Relaxed structures: Im-3m Li(110) on P-31m Ta2N(10-10)

6 cells of Li(110) on 2 of Ta2N(10-10), with [1-10] along [0001]; the film is strained by +1.3% and +0.2% in the plane and −0.7% along its normal. The learned potential PET-MAD placed the film on the substrate, for up to three pairs of terminations. DFT then relaxed up to 6 Å on each side of the interface, with the rest of the substrate held and the rest of the film rigid, and the same atoms of each slab alone.

The interface (Li30N18Ta36), relaxed in r2SCAN+rVV10:
84
Lattice="4.9232 0 0 0 10.5583 0 0 0 38.4" pbc="T T F"
N 2.459 2.641 7.457
N 2.459 7.92 7.457
Ta 3.489 0.927 7.612
Ta 1.423 4.347 7.604
Ta 3.489 6.206 7.612
Ta 1.423 9.627 7.604
N 0 0.001 8.917
N 0 5.28 8.917
Ta 1.209 1.736 8.987
Ta 3.714 3.539 8.984
Ta 1.209 7.015 8.987
Ta 3.714 8.819 8.984
Ta 3.705 0.862 10.516
N 2.462 2.643 10.51
Ta 1.208 4.417 10.516
Ta 3.705 6.142 10.516
N 2.462 7.922 10.51
Ta 1.208 9.696 10.516
Ta 1.22 1.767 12.044
Ta 3.703 3.51 12.042
N 2.462 5.278 12.04
Ta 1.22 7.046 12.044
Ta 3.703 8.789 12.042
N 2.462 10.557 12.04
Ta 3.71 0.88 13.565
N 0 2.64 13.565
Ta 1.213 4.399 13.565
Ta 3.71 6.159 13.565
N 0 7.919 13.565
Ta 1.213 9.678 13.565
N 2.462 -0.001 15.089
Ta 1.215 1.763 15.095
Ta 3.709 3.513 15.091
N 2.462 5.279 15.088
Ta 1.214 7.044 15.094
Ta 3.71 8.793 15.094
Ta 3.716 0.862 16.622
N 2.466 2.638 16.609
Ta 1.216 4.414 16.624
Ta 3.711 6.144 16.623
N 2.459 7.917 16.61
Ta 1.214 9.694 16.627
Ta 1.218 1.764 18.163
Ta 3.723 3.5 18.154
N 0.002 5.278 18.182
Ta 1.206 7.057 18.163
Ta 3.711 8.791 18.159
N 0.005 10.554 18.188
Ta 1.375 4.383 19.534
Ta 3.559 6.17 19.533
Ta 3.57 0.882 19.556
Ta 1.363 9.67 19.57
N 2.474 2.635 19.688
N 2.463 7.921 19.692
Li 1.304 1.754 21.049
Li 3.682 8.763 21.042
Li 3.689 3.421 21.055
Li 1.313 7.095 21.091
Li 1.311 4.496 22.311
Li 3.889 5.924 22.261
Li 3.864 0.767 22.666
Li 1.398 9.683 22.794
Li 1.378 2.235 23.974
Li 4.012 8.128 23.952
Li 3.848 3.97 24.083
Li 1.535 6.395 24.099
Li 1.511 0.783 26.311
Li 3.973 2.542 26.311
Li 1.511 4.302 26.311
Li 3.973 6.062 26.311
Li 1.511 7.822 26.311
Li 3.973 9.581 26.311
Li 3.97 0.785 28.714
Li 1.508 2.545 28.714
Li 3.97 4.305 28.714
Li 1.508 6.064 28.714
Li 3.97 7.824 28.714
Li 1.508 9.584 28.714
Li 1.5 0.787 31.064
Li 3.962 2.547 31.064
Li 1.5 4.307 31.064
Li 3.962 6.066 31.064
Li 1.5 7.826 31.064
Li 3.962 9.586 31.064

The strained slab of Im-3m Li(110) alone (Li30), relaxed in r2SCAN+rVV10:
30
Lattice="4.9232 0 0 0 10.5583 0 0 0 23.04" pbc="T T F"
Li 1.521 0.784 6.77
Li 3.983 2.543 6.77
Li 1.521 4.303 6.77
Li 3.983 6.063 6.77
Li 1.521 7.823 6.77
Li 3.983 9.582 6.77
Li 3.991 0.781 9.119
Li 1.53 2.541 9.119
Li 3.991 4.301 9.119
Li 1.53 6.061 9.119
Li 3.991 7.82 9.119
Li 1.53 9.58 9.119
Li 1.533 0.778 11.517
Li 3.995 2.538 11.517
Li 1.533 4.298 11.517
Li 3.995 6.057 11.517
Li 1.533 7.817 11.517
Li 3.995 9.577 11.517
Li 3.992 0.781 13.92
Li 1.531 2.541 13.92
Li 3.992 4.3 13.92
Li 1.531 6.06 13.92
Li 3.992 7.82 13.92
Li 1.531 9.579 13.92
Li 1.522 0.783 16.269
Li 3.984 2.543 16.269
Li 1.522 4.302 16.269
Li 3.984 6.062 16.269
Li 1.522 7.822 16.269
Li 3.984 9.582 16.269
